Relaxed point defects in Sr10V6O25 (P-6)

Each is one defect in a periodic cell, named by the atoms that it adds and removes. Nearby atoms may have rearranged, and its site needn't be the most stable one. Unless it was free, the lattice is the bulk crystal's, which may come from another functional.

One Sr vacancy (O50Sr19V12, charge -2), relaxed in r2SCAN:
81
Lattice="10.0907 0 0 5.0454 8.7388 0 0 0 14.8254" pbc="T T T"
O 4.605 1.1 0.007
Sr 8.956 2.019 0.023
O 6.815 3.478 0.019
Sr 13.912 6.75 0.039
O 3.739 4.112 0.059
O 7.011 0.876 1.261
O 2.153 2.208 1.329
O 5.881 5.729 1.335
Sr 10.251 5.9 1.84
Sr 5.104 2.814 1.882
O 9.331 2.901 2.347
O 12.932 6.445 2.305
O 7.812 7.955 2.355
O 3.931 1.449 3.697
Sr 1.374 2.188 3.702
O 6.783 3.228 3.71
V 8.483 3.487 3.708
O 4.269 4.45 3.71
O 11.487 4.592 3.68
O 8.629 5.218 3.711
V 12.976 5.494 3.707
Sr 6.391 6.147 3.702
O 10.22 7.6 3.714
V 8.756 8.458 3.7
O 7.784 7.975 5.033
O 9.339 2.898 5.066
O 12.891 6.404 5.137
Sr 5.095 2.81 5.527
Sr 10.269 5.887 5.569
O 2.167 2.22 6.073
O 5.877 5.736 6.074
O 7.01 0.869 6.152
O 4.605 1.101 7.405
Sr 8.953 2.019 7.389
V 2.247 3.265 7.424
O 6.813 3.48 7.383
O 3.741 4.112 7.37
V 6.785 5.194 7.416
O 8.36 5.901 7.41
Sr 13.911 6.749 7.377
Sr 7.335 8.676 7.405
V 6.136 0.307 7.469
O 10.966 4.304 7.462
O 11.088 7.314 7.493
O 15.115 8.733 7.685
O 2.313 2.289 8.836
O 5.901 5.611 8.829
O 6.903 0.921 8.892
Sr 5.067 2.911 9.227
Sr 10.094 5.836 9.22
O 9.351 2.895 9.779
O 13.043 6.659 9.785
O 7.923 7.941 9.777
Sr 7.403 0.104 11.121
O 4.043 1.433 11.115
Sr 1.444 2.305 11.118
O 6.839 2.85 11.122
V 8.452 3.445 11.122
O 4.268 4.522 11.119
O 11.505 4.733 11.111
O 8.459 5.182 11.12
V 13.012 5.597 11.119
Sr 6.322 6.345 11.119
O 10.35 7.604 11.116
V 8.843 8.467 11.114
O 9.355 2.896 12.462
O 13.028 6.648 12.46
O 7.921 7.945 12.451
Sr 5.06 2.911 13.013
Sr 10.106 5.839 13.017
O 6.904 0.919 13.347
O 2.32 2.301 13.395
O 5.895 5.611 13.405
O 15.115 8.732 14.542
V 6.137 0.309 14.772
V 2.245 3.265 14.815
O 10.967 4.308 14.78
V 6.786 5.192 14.814
O 8.36 5.899 14.814
O 11.094 7.315 14.752
Sr 7.337 8.676 14.821

One interstitial O atom (O51Sr20V12, charge -2), loosely relaxed in r2SCAN:
83
Lattice="10.0907 0 0 5.0454 8.7388 0 0 0 14.8254" pbc="T T T"
Sr 8.993 2.018 0.014
Sr 13.919 6.775 0.008
O 4.629 1.134 0.079
O 6.789 3.459 0.059
O 3.69 4.143 0.111
O 7.109 0.757 1.298
O 2.062 2.172 1.269
O 5.886 5.798 1.286
Sr 10.071 5.83 1.824
Sr 5.069 2.918 1.89
O 9.274 3.086 2.312
O 12.854 6.514 2.307
O 8.103 7.891 2.292
O 15.115 8.735 3.622
Sr 7.724 0.057 3.689
O 4.065 1.43 3.667
Sr 1.215 1.993 3.682
O 6.815 2.815 3.706
V 8.385 3.542 3.702
O 4.241 4.508 3.675
O 11.439 4.606 3.695
O 8.354 5.262 3.721
V 12.911 5.496 3.681
Sr 6.155 6.676 3.682
O 10.437 7.6 3.717
V 8.939 8.447 3.678
O 8.039 7.942 5.041
O 9.294 3.045 5.065
O 12.884 6.513 5.059
Sr 5.019 2.919 5.488
Sr 10.099 5.815 5.56
O 7.132 0.74 6.097
O 2.143 2.209 6.08
O 5.861 5.792 6.083
O 4.646 1.126 7.303
O 6.782 3.461 7.304
O 3.682 4.161 7.325
V 6.147 0.292 7.413
Sr 8.988 2.03 7.38
V 2.215 3.267 7.414
V 6.753 5.179 7.399
O 8.324 5.892 7.436
Sr 13.917 6.787 7.373
Sr 7.346 8.677 7.365
O 10.895 4.258 7.467
O 11.029 7.314 7.461
O 10.092 0.005 7.763
O 6.893 0.891 8.844
O 2.355 2.301 8.831
O 5.866 5.536 8.83
Sr 5.041 2.916 9.196
Sr 10.065 5.839 9.204
O 9.32 2.827 9.797
O 13.071 6.684 9.799
O 7.904 7.952 9.759
O 11.48 4.718 11.034
Sr 7.394 0.107 11.114
O 4.051 1.427 11.098
Sr 1.427 2.284 11.1
O 6.812 2.814 11.122
V 8.417 3.433 11.114
O 4.235 4.51 11.115
O 8.422 5.169 11.064
V 12.983 5.585 11.103
Sr 6.296 6.356 11.098
O 10.348 7.6 11.071
V 8.842 8.465 11.091
O 7.946 7.937 12.443
O 9.323 2.946 12.474
O 12.929 6.593 12.479
Sr 5.026 2.915 13.021
Sr 10.099 5.829 12.972
O 6.881 0.884 13.372
O 2.363 2.349 13.355
O 5.86 5.54 13.365
O 15.118 8.733 14.316
O 10.92 4.297 14.749
O 8.333 5.878 14.732
V 6.128 0.296 14.804
V 2.211 3.273 14.801
V 6.762 5.177 14.786
O 10.996 7.324 14.757
Sr 7.327 8.669 14.818

One interstitial O atom (O51Sr20V12, charge -1, atomic moments summing to 0.8 μB), loosely relaxed in r2SCAN:
83
Lattice="10.0907 0 0 5.0454 8.7388 0 0 0 14.8254" pbc="T T T"
O 4.629 1.133 0.041
Sr 8.965 2.046 0.022
O 6.79 3.464 0.036
Sr 13.904 6.741 0.019
Sr 7.363 8.674 0.007
O 3.69 4.143 0.069
O 7.047 0.794 1.34
O 2.149 2.206 1.321
O 5.879 5.74 1.323
Sr 10.07 5.828 1.818
Sr 5.056 2.912 1.873
O 9.3 3.036 2.322
O 12.887 6.563 2.32
O 8.057 7.885 2.305
O 10.076 0 3.659
Sr 7.592 0.072 3.694
O 4.041 1.425 3.675
Sr 1.295 2.113 3.688
O 6.822 2.795 3.706
V 8.401 3.503 3.698
O 4.249 4.523 3.678
O 11.461 4.637 3.678
O 8.364 5.226 3.703
V 12.934 5.531 3.68
Sr 6.215 6.553 3.684
O 10.416 7.609 3.698
V 8.908 8.443 3.678
O 8.025 7.912 5.041
O 9.317 3.026 5.059
O 12.885 6.545 5.057
Sr 5.017 2.921 5.508
Sr 10.096 5.82 5.556
O 2.197 2.24 6.042
O 5.852 5.729 6.043
O 7.073 0.774 6.061
O 4.639 1.13 7.332
O 6.783 3.462 7.327
V 6.141 0.295 7.406
Sr 8.965 2.052 7.365
V 2.211 3.266 7.406
O 3.678 4.163 7.359
O 10.889 4.256 7.445
V 6.749 5.181 7.386
O 8.317 5.9 7.41
Sr 13.907 6.76 7.361
O 11.028 7.316 7.446
Sr 7.372 8.683 7.351
O 10.087 0.007 7.498
O 6.925 0.885 8.817
O 2.32 2.273 8.803
O 5.859 5.574 8.802
Sr 5.043 2.917 9.207
Sr 10.053 5.835 9.201
O 7.901 7.944 9.746
O 9.329 2.83 9.779
O 13.09 6.708 9.79
O 11.491 4.745 11.037
Sr 7.356 0.115 11.113
O 4.047 1.421 11.09
Sr 1.454 2.312 11.099
O 6.823 2.803 11.119
V 8.433 3.414 11.11
O 4.239 4.519 11.108
O 8.436 5.152 11.085
V 12.997 5.61 11.095
Sr 6.304 6.325 11.096
O 10.325 7.588 11.091
V 8.821 8.459 11.088
O 7.887 7.959 12.425
O 9.344 2.893 12.456
O 12.962 6.625 12.467
Sr 5.029 2.917 13.004
Sr 10.104 5.82 12.981
O 6.931 0.873 13.405
O 2.327 2.306 13.389
O 5.847 5.576 13.391
O 15.119 8.733 14.644
O 8.326 5.896 14.748
V 6.131 0.296 14.812
V 2.212 3.265 14.811
O 10.909 4.277 14.773
V 6.758 5.183 14.795
O 11.01 7.321 14.777

One interstitial Sr atom (O50Sr21V12, charge +2), loosely relaxed in r2SCAN:
83
Lattice="10.0907 0 0 5.0454 8.7388 0 0 0 14.8254" pbc="T T T"
V 2.168 3.188 0.045
V 6.723 5.253 0.039
V 6.238 0.278 0.057
O 4.711 1.068 0.179
O 6.809 3.536 0.152
O 3.613 4.118 0.176
O 7.2 0.764 1.395
O 2.096 2.118 1.387
O 5.832 5.82 1.392
Sr 10.072 5.811 1.623
Sr 5.055 2.917 1.909
Sr 10.092 0.031 2.147
O 9.416 2.389 2.536
O 13.469 6.986 2.584
O 7.413 8.151 2.561
O 11.579 4.906 3.343
O 10.148 7.573 3.349
O 8.534 5.014 3.377
V 8.513 3.318 3.692
V 13.059 5.718 3.699
V 8.7 8.449 3.689
Sr 7.046 0.146 3.828
O 4.068 1.386 3.783
Sr 1.659 2.566 3.82
O 6.862 2.816 3.787
O 4.208 4.517 3.796
Sr 6.419 6.047 3.826
O 9.406 3.137 5.12
O 12.745 6.551 5.139
O 8.122 7.769 5.128
Sr 10.088 5.829 5.543
Sr 5.045 2.908 5.734
O 6.887 0.916 6.063
O 2.403 2.307 6.056
O 5.838 5.505 6.059
O 5.046 8.734 7.069
Sr 8.969 2.016 7.393
O 10.95 4.304 7.37
O 8.342 5.838 7.37
Sr 13.939 6.756 7.403
O 10.973 7.327 7.384
Sr 7.358 8.693 7.396
V 6.12 0.292 7.475
V 2.24 3.287 7.465
V 6.77 5.152 7.465
O 4.629 1.129 7.574
O 6.8 3.441 7.561
O 3.708 4.164 7.568
O 7.073 0.765 8.811
O 2.172 2.228 8.804
O 5.89 5.731 8.81
Sr 10.08 5.816 9.171
Sr 5.046 2.914 9.335
O 9.336 2.833 9.757
O 13.085 6.684 9.781
O 7.864 7.972 9.766
Sr 7.357 0.098 11.125
Sr 1.458 2.311 11.116
V 8.443 3.406 11.082
O 11.506 4.735 11.054
O 8.44 5.14 11.073
V 13.005 5.604 11.09
Sr 6.321 6.318 11.123
O 10.324 7.591 11.059
V 8.822 8.456 11.082
O 4.025 1.423 11.165
O 6.842 2.769 11.168
O 4.265 4.534 11.175
O 9.393 2.893 12.413
O 12.945 6.66 12.44
O 7.922 7.887 12.425
Sr 10.097 5.829 12.907
Sr 5.041 2.905 13.042
O 6.986 0.901 13.476
O 2.346 2.223 13.469
O 5.794 5.596 13.47
Sr 8.912 2.164 14.671
Sr 13.847 6.635 14.696
Sr 7.506 8.664 14.684
O 10.821 4.147 14.764
O 8.27 6.023 14.766
O 11.172 7.293 14.791
O 5.044 8.735 14.778

One interstitial Sr atom (O50Sr21V12, charge +1, atomic moments summing to 0.9 μB), loosely relaxed in r2SCAN:
83
Lattice="10.0907 0 0 5.0454 8.7388 0 0 0 14.8254" pbc="T T T"
V 6.233 0.27 0.045
V 2.166 3.192 0.028
V 6.729 5.247 0.019
O 6.807 3.527 0.131
O 4.71 1.071 0.169
O 3.616 4.115 0.161
O 7.204 0.75 1.371
O 2.085 2.12 1.361
O 5.843 5.821 1.364
Sr 10.072 5.803 1.669
Sr 5.056 2.922 1.939
Sr 10.096 0.044 2.146
O 9.422 2.359 2.539
O 13.522 7.018 2.601
O 7.378 8.163 2.561
O 11.574 4.895 3.367
O 8.517 5.027 3.402
O 10.16 7.578 3.363
V 8.513 3.308 3.705
V 13.072 5.728 3.715
V 8.69 8.455 3.695
Sr 7.051 0.134 3.821
O 4.061 1.409 3.766
Sr 1.657 2.578 3.812
O 6.845 2.796 3.776
O 4.231 4.504 3.784
Sr 6.413 6.054 3.816
O 9.455 3.144 5.127
O 12.704 6.599 5.147
O 8.106 7.73 5.131
Sr 10.093 5.829 5.498
Sr 5.044 2.91 5.691
O 6.898 0.909 6.074
O 2.392 2.299 6.066
O 5.835 5.522 6.069
O 5.046 8.734 7.155
Sr 8.973 2.03 7.371
O 10.958 4.307 7.388
O 8.34 5.829 7.386
Sr 13.921 6.753 7.379
O 10.961 7.334 7.407
Sr 7.367 8.682 7.376
V 6.117 0.298 7.481
V 2.244 3.285 7.468
V 6.766 5.149 7.467
O 4.625 1.136 7.569
O 6.797 3.437 7.552
O 3.712 4.164 7.564
O 7.06 0.779 8.825
O 2.186 2.231 8.815
O 5.886 5.709 8.823
Sr 10.077 5.813 9.162
Sr 5.048 2.916 9.322
O 9.334 2.837 9.757
O 13.096 6.687 9.787
O 7.86 7.974 9.768
O 11.504 4.735 11.048
Sr 7.36 0.096 11.122
Sr 1.457 2.311 11.112
V 8.442 3.41 11.083
O 8.438 5.144 11.075
V 13.005 5.603 11.093
Sr 6.318 6.322 11.118
O 10.327 7.589 11.053
V 8.824 8.455 11.081
O 4.032 1.421 11.161
O 6.84 2.775 11.167
O 4.26 4.527 11.176
O 9.389 2.896 12.417
O 12.938 6.649 12.45
O 7.932 7.887 12.43
Sr 10.101 5.831 12.919
Sr 5.039 2.902 13.049
O 6.979 0.898 13.459
O 2.349 2.224 13.451
O 5.792 5.591 13.452
Sr 8.914 2.157 14.695
Sr 13.845 6.636 14.731
Sr 7.509 8.661 14.708
O 10.821 4.154 14.752
O 8.28 6.013 14.754
O 11.161 7.284 14.786
O 5.048 8.731 14.752

O in place of one Sr atom (O51Sr19V12, charge -2), loosely relaxed in r2SCAN:
82
Lattice="10.0907 0 0 5.0454 8.7388 0 0 0 14.8254" pbc="T T T"
Sr 8.959 1.914 0.02
O 11.238 7.415 0.031
V 6.143 0.357 0.086
Sr 13.839 6.65 0.121
O 4.594 1.094 0.164
O 3.704 4.025 0.202
O 11.172 4.667 0.224
O 1.931 2.116 1.196
O 5.916 5.595 1.377
O 7.022 0.935 1.45
Sr 5.24 2.971 1.889
O 9.258 2.768 2.418
O 7.796 8.046 2.364
O 13.4 6.822 2.605
O 3.903 1.579 3.598
Sr 1.413 2.33 3.63
O 11.701 4.713 3.696
Sr 6.386 6.363 3.676
V 8.732 8.591 3.676
Sr 7.372 0.089 3.758
O 6.832 2.659 3.834
V 8.437 3.326 3.802
V 13.134 5.636 3.818
O 4.44 4.609 3.855
O 10.253 7.82 3.894
O 8.374 5.031 3.986
O 9.407 2.65 5.049
O 7.715 8.174 4.991
O 12.901 6.608 5.214
Sr 10.228 5.887 5.497
Sr 4.965 2.853 5.563
O 2.279 2.323 6.016
O 5.858 5.932 6.119
O 7.068 0.739 6.151
O 6.753 3.511 7.223
O 8.376 5.883 7.315
O 4.634 1.127 7.413
Sr 8.93 2.064 7.421
V 2.218 3.322 7.405
O 3.702 4.198 7.429
O 10.93 4.339 7.383
V 6.79 5.231 7.364
Sr 7.337 8.724 7.406
V 6.136 0.288 7.512
Sr 13.939 6.804 7.515
O 11.013 7.319 7.551
O 10.08 0.062 7.745
O 2.217 2.298 8.785
O 6.94 0.896 8.906
O 5.992 5.576 8.856
Sr 5.074 2.975 9.203
Sr 9.968 5.808 9.268
O 9.137 3.337 9.55
O 8.149 7.775 9.636
O 13.089 6.75 9.884
O 4.04 1.446 10.95
V 8.831 8.486 11.036
Sr 1.52 2.303 11.146
O 6.755 2.914 11.061
V 8.406 3.385 11.083
O 4.217 4.52 11.126
O 11.478 4.749 11.076
V 12.978 5.615 11.156
Sr 6.353 6.238 11.203
Sr 7.456 0.154 11.26
O 10.328 7.662 11.295
O 8.496 5.058 11.526
O 9.256 2.212 12.027
O 7.663 8.154 12.243
O 12.934 6.594 12.552
Sr 5.043 2.896 13.031
Sr 10.202 5.991 13.182
O 2.56 2.28 13.34
O 5.67 5.506 13.431
O 6.856 0.988 13.466
O 10.554 3.707 14.064
O 8.152 6.15 14.537
V 6.749 5.213 14.745
O 4.994 8.598 14.679
V 2.214 3.202 14.768
O 6.932 3.504 14.773
Sr 7.337 8.614 14.769

O in place of one Sr atom (O51Sr19V12, charge -4), loosely relaxed in r2SCAN:
82
Lattice="10.0907 0 0 5.0454 8.7388 0 0 0 14.8254" pbc="T T T"
Sr 7.364 8.537 0.019
V 6.146 0.293 0.07
O 4.601 1.065 0.101
Sr 9.076 1.934 0.069
O 3.697 4.028 0.146
O 11.162 7.289 0.095
Sr 13.905 6.685 0.281
O 1.838 1.98 1.127
O 6.058 5.739 1.226
O 7.083 0.917 1.309
Sr 9.994 5.73 1.814
Sr 5.161 2.963 1.964
O 9.259 3.161 2.34
O 8.466 7.748 2.306
O 12.092 4.549 2.501
O 13.881 6.95 2.771
O 11.317 6.693 3.531
O 3.872 1.551 3.571
Sr 11.499 2.488 3.594
O 4.386 4.533 3.644
V 12.849 5.786 3.557
Sr 5.993 6.323 3.642
V 8.422 3.54 3.803
V 8.37 8.655 3.762
O 6.823 2.958 3.869
O 8.401 5.257 3.857
O 1.634 0.048 4.095
O 9.489 3.05 5.071
O 9.006 7.972 5.189
O 12.794 5.658 5.339
Sr 4.835 3.1 5.468
Sr 10.316 5.946 5.614
O 2.346 2.41 6.045
O 5.849 5.881 6.162
O 7.395 0.432 6.364
O 6.839 3.453 7.148
Sr 7.467 8.712 7.172
O 4.801 1.147 7.349
Sr 9.076 2.016 7.342
O 8.377 5.869 7.332
Sr 13.864 6.854 7.301
V 6.821 5.156 7.369
V 2.256 3.329 7.491
V 6.253 0.242 7.58
O 10.895 4.244 7.551
O 3.714 4.225 7.673
O 5.178 8.737 7.675
O 11.109 7.265 7.776
O 2.266 2.175 8.763
O 6.125 5.359 8.931
O 6.958 0.937 9.006
Sr 5.199 2.903 9.204
Sr 9.88 5.763 9.26
O 8.095 7.841 9.639
O 9.252 3.11 9.694
O 13.571 6.843 10.078
O 11.579 4.823 10.874
O 4.049 1.444 10.991
V 8.862 8.482 11.026
Sr 1.524 2.366 11.059
Sr 6.3 6.379 11.091
Sr 7.49 0.127 11.239
O 6.837 2.812 11.176
V 8.443 3.408 11.165
O 4.253 4.412 11.193
V 13.112 5.599 11.174
O 10.38 7.649 11.186
O 8.473 5.133 11.378
O 9.387 2.556 12.317
O 7.79 8.09 12.299
O 12.896 6.416 12.653
Sr 10.318 5.914 13.014
Sr 5.023 2.85 13.069
O 2.421 2.368 13.314
O 5.831 5.515 13.319
O 6.856 0.851 13.419
O 8.37 5.98 14.541
O 5.029 8.587 14.464
O 10.859 4.172 14.608
O 6.937 3.463 14.748
V 6.849 5.169 14.655
V 2.182 3.205 14.807

O in place of one Sr atom (O51Sr19V12, charge -3, atomic moments summing to 0.9 μB), loosely relaxed in r2SCAN:
82
Lattice="10.0907 0 0 5.0454 8.7388 0 0 0 14.8254" pbc="T T T"
V 6.149 0.276 0.068
O 4.61 1.059 0.076
Sr 9.055 1.931 0.06
O 3.688 4.018 0.144
O 11.164 7.272 0.107
Sr 13.902 6.686 0.291
O 1.858 2.002 1.151
O 7.055 0.922 1.325
O 6.024 5.677 1.26
Sr 9.93 5.728 1.75
Sr 5.171 2.891 1.898
O 9.253 3.201 2.344
O 8.502 7.745 2.283
O 12.26 4.514 2.676
O 13.927 7.056 2.893
O 11.271 6.616 3.473
O 3.878 1.549 3.558
Sr 11.448 2.4 3.618
O 4.191 4.498 3.583
Sr 6.057 6.312 3.642
V 12.873 5.942 3.666
V 8.398 8.647 3.742
O 6.753 3.118 3.834
V 8.401 3.591 3.796
O 8.438 5.303 3.848
O 6.703 8.731 4.079
O 9.438 3.072 5.07
O 9.057 7.985 5.166
O 12.862 5.897 5.395
Sr 4.846 3.008 5.483
Sr 10.301 5.95 5.64
O 2.334 2.41 6.012
O 5.825 5.8 6.091
O 7.395 0.447 6.348
O 6.847 3.44 7.163
Sr 7.51 8.704 7.206
O 4.809 1.166 7.332
V 6.801 5.144 7.337
O 8.35 5.884 7.313
Sr 9.081 2.003 7.36
Sr 13.936 6.862 7.425
V 2.258 3.32 7.469
O 10.908 4.253 7.528
V 6.261 0.245 7.566
O 3.724 4.202 7.607
O 0.181 0.008 7.702
O 11.086 7.275 7.767
O 2.287 2.178 8.747
O 6.06 5.403 8.87
O 6.975 0.93 8.99
Sr 5.189 2.897 9.201
Sr 9.882 5.759 9.256
O 8.094 7.826 9.64
O 9.265 3.104 9.695
O 13.56 6.836 10.077
O 11.579 4.817 10.887
O 4.05 1.432 10.988
Sr 1.516 2.355 11.039
V 8.864 8.468 11.026
Sr 6.303 6.36 11.081
Sr 7.484 0.12 11.232
O 6.841 2.799 11.167
V 8.448 3.4 11.164
O 4.26 4.413 11.191
V 13.111 5.594 11.181
O 10.382 7.636 11.182
O 8.467 5.126 11.37
O 9.391 2.561 12.324
O 7.796 8.069 12.3
O 12.899 6.418 12.657
Sr 5.024 2.833 13.041
Sr 10.306 5.906 13.006
O 2.401 2.325 13.311
O 5.801 5.538 13.34
O 6.888 0.828 13.434
O 5.024 8.585 14.538
O 10.875 4.186 14.642
O 8.34 5.977 14.55
O 6.922 3.456 14.72
V 6.819 5.163 14.66
V 2.185 3.187 14.787
Sr 7.366 8.556 14.816

O in place of one V atom (O51Sr20V11, charge -1), loosely relaxed in r2SCAN:
82
Lattice="10.0907 0 0 5.0454 8.7388 0 0 0 14.8254" pbc="T T T"
Sr 8.988 2.057 0.014
O 4.687 1.004 0.076
V 6.792 5.187 0.072
O 8.365 5.89 0.133
Sr 7.35 8.674 0.101
O 6.79 3.47 0.236
O 7.186 0.651 1.25
O 5.817 5.905 1.266
O 2.347 2.348 1.414
Sr 4.928 2.902 1.877
Sr 10.296 5.731 1.89
O 9.426 2.816 2.414
O 12.958 6.603 2.405
O 7.497 8.233 2.592
O 8.252 5.133 3.513
O 10.169 7.666 3.488
Sr 7.23 0.12 3.624
O 6.844 2.637 3.604
V 8.391 3.419 3.642
O 13.208 5.97 3.634
O 4.577 4.436 3.668
Sr 6.068 6.369 3.728
Sr 1.537 2.569 3.783
V 8.679 8.505 3.791
O 3.964 1.46 3.904
O 11.281 4.85 3.925
O 13.723 6.994 4.539
O 9.192 3.09 5.114
O 8.02 7.806 5.204
Sr 5.177 2.997 5.554
Sr 9.808 5.773 5.558
O 7.01 0.871 5.979
O 5.965 5.586 6.112
O 1.948 2.096 6.191
O 11.074 7.275 7.212
V 6.128 0.259 7.317
O 3.638 4.077 7.259
Sr 13.903 6.649 7.264
O 4.615 1.066 7.354
Sr 8.994 1.977 7.409
V 2.152 3.226 7.449
O 10.845 4.23 7.508
Sr 7.313 8.632 7.488
O 15.068 8.63 7.492
O 6.849 3.444 7.572
V 6.77 5.163 7.558
O 8.298 5.952 7.639
O 6.943 0.749 8.743
O 5.745 5.627 8.85
O 2.338 2.326 8.907
Sr 4.981 2.834 9.228
Sr 10.245 5.898 9.209
O 12.844 6.439 9.588
O 9.366 2.567 9.917
O 7.762 8.067 9.942
O 8.44 5.12 10.876
Sr 7.422 0.123 11.038
O 6.822 2.769 11.102
V 8.426 3.397 11.085
O 4.243 4.44 11.052
V 13.056 5.589 11.053
Sr 6.297 6.34 11.139
O 10.35 7.62 11.06
Sr 1.477 2.335 11.207
V 8.836 8.458 11.212
O 4.039 1.421 11.25
O 11.541 4.791 11.331
O 13.442 6.822 12.185
O 9.265 3.112 12.543
O 8.069 7.808 12.594
Sr 5.134 2.901 13.042
Sr 9.908 5.776 13.016
O 6.944 0.887 13.347
O 6.021 5.473 13.384
O 2.295 2.189 13.49
O 10.111 0.042 14.526
V 6.204 0.215 14.747
O 3.698 4.199 14.737
Sr 13.968 6.795 14.697
O 11.178 7.228 14.664
V 2.246 3.281 14.807
O 10.897 4.222 14.784

O in place of one V atom (O51Sr20V11, charge -3), loosely relaxed in r2SCAN:
82
Lattice="10.0907 0 0 5.0454 8.7388 0 0 0 14.8254" pbc="T T T"
V 6.095 0.229 0.063
O 4.57 1.012 0.061
O 3.599 4.032 0.173
O 11.075 7.247 0.199
Sr 13.895 6.643 0.328
O 1.806 2.058 1.145
O 7.022 0.86 1.347
O 5.975 5.557 1.253
Sr 5.272 2.974 1.89
Sr 9.773 5.701 1.896
O 9.049 3.174 2.127
O 7.903 7.741 2.188
O 13.995 7.416 2.914
O 3.971 1.364 3.433
O 11.075 4.755 3.523
Sr 1.679 2.658 3.611
V 8.648 8.426 3.568
V 8.48 3.344 3.734
O 4.666 4.185 3.707
Sr 7.235 0.114 3.77
O 6.957 2.539 3.792
Sr 5.943 6.185 3.754
O 10.16 7.605 3.755
O 13.529 6.365 3.964
O 8.227 5.021 4.055
O 9.499 2.501 4.854
O 7.595 8.154 4.878
O 12.927 6.975 5.162
Sr 4.997 2.796 5.445
Sr 10.431 5.812 5.435
O 2.39 2.308 6.022
O 7.033 0.756 6.19
O 5.84 6.072 6.276
O 6.786 3.524 7.125
Sr 8.974 2.101 7.291
O 8.388 5.916 7.309
Sr 7.301 8.671 7.296
V 2.273 3.301 7.407
O 10.907 4.22 7.398
V 6.814 5.227 7.377
O 4.628 0.965 7.485
O 3.703 4.249 7.483
Sr 13.935 6.861 7.521
V 6.18 0.249 7.569
O 11.249 7.26 7.687
O 10.08 0.119 7.851
O 2.332 2.254 8.763
O 6.961 0.976 8.921
O 6.092 5.413 8.938
Sr 5.116 2.944 9.183
Sr 9.913 5.773 9.193
O 9.203 3.206 9.61
O 8.041 7.823 9.659
O 13.573 6.854 10.183
O 11.536 4.839 10.87
O 4.043 1.425 10.978
Sr 1.494 2.378 11.005
V 8.874 8.46 11.009
O 6.793 2.814 11.112
V 8.402 3.419 11.1
Sr 6.287 6.394 11.117
O 10.403 7.641 11.111
Sr 7.491 0.178 11.185
O 4.183 4.372 11.201
V 13.063 5.586 11.24
O 8.446 5.127 11.385
O 9.337 2.482 12.199
O 7.867 8.035 12.321
O 12.83 6.33 12.747
Sr 4.967 2.811 13.025
Sr 10.235 5.959 13.024
O 2.353 2.304 13.283
O 5.72 5.596 13.348
O 6.841 0.735 13.422
O 8.277 5.98 14.541
O 15.02 8.577 14.525
O 6.881 3.434 14.572
O 10.817 4.203 14.609
V 6.77 5.151 14.627
V 2.116 3.198 14.744
Sr 8.992 1.95 14.777
Sr 7.265 8.59 14.755

O in place of one V atom (O51Sr20V11, charge -2, atomic moments summing to 0.9 μB), relaxed in r2SCAN:
82
Lattice="10.0907 0 0 5.0454 8.7388 0 0 0 14.8254" pbc="T T T"
V 6.103 0.236 0.089
O 4.587 1.041 0.106
O 3.597 4.049 0.174
Sr 13.911 6.658 0.248
O 11.081 7.254 0.223
O 1.825 2.069 1.157
O 5.969 5.555 1.294
O 7.037 0.867 1.371
Sr 5.208 2.987 1.855
Sr 9.841 5.693 1.913
O 9.058 3.144 2.18
O 7.948 7.769 2.211
O 14.009 7.312 2.923
O 3.941 1.442 3.451
Sr 1.52 2.546 3.616
O 11.165 4.721 3.557
V 8.691 8.483 3.576
V 8.397 3.36 3.739
Sr 6.086 6.327 3.742
Sr 7.301 0.162 3.775
O 6.828 2.623 3.767
O 4.686 4.348 3.769
O 13.359 6.288 3.781
O 10.21 7.676 3.782
O 8.257 5.052 4.039
O 9.369 2.472 4.856
O 7.625 8.181 4.869
O 13.011 6.869 5.042
Sr 10.429 5.817 5.45
Sr 4.944 2.773 5.511
O 2.352 2.289 6.009
O 7.041 0.734 6.168
O 5.851 6.061 6.232
O 6.77 3.517 7.109
Sr 8.957 2.085 7.333
O 8.39 5.91 7.29
Sr 7.306 8.661 7.323
V 2.247 3.282 7.398
O 10.89 4.21 7.388
V 6.815 5.224 7.353
V 6.183 0.228 7.549
O 4.639 0.97 7.458
O 3.698 4.209 7.45
Sr 13.95 6.827 7.531
O 11.24 7.238 7.639
O 10.075 0.094 7.826
O 2.309 2.235 8.751
O 6.965 0.943 8.903
O 6.073 5.435 8.9
Sr 5.115 2.938 9.196
Sr 9.913 5.765 9.197
O 9.2 3.204 9.615
O 8.037 7.811 9.675
O 13.551 6.843 10.137
O 11.547 4.826 10.875
O 4.033 1.421 10.985
Sr 1.49 2.366 11.008
V 8.89 8.452 11.012
O 6.789 2.807 11.111
V 8.402 3.401 11.108
Sr 6.302 6.371 11.118
O 10.422 7.639 11.082
Sr 7.515 0.167 11.196
O 4.21 4.406 11.211
V 13.066 5.597 11.225
O 8.454 5.107 11.409
O 9.326 2.436 12.194
O 7.928 7.997 12.348
O 12.831 6.388 12.713
Sr 4.971 2.806 13.009
Sr 10.228 5.981 13.028
O 2.355 2.298 13.298
O 6.839 0.737 13.445
O 5.741 5.629 13.388
O 6.846 3.434 14.616
O 10.813 4.207 14.619
O 8.295 5.954 14.605
O 15.044 8.611 14.559
V 2.115 3.204 14.747
V 6.774 5.155 14.668
Sr 8.987 1.969 14.767
Sr 7.289 8.601 14.751
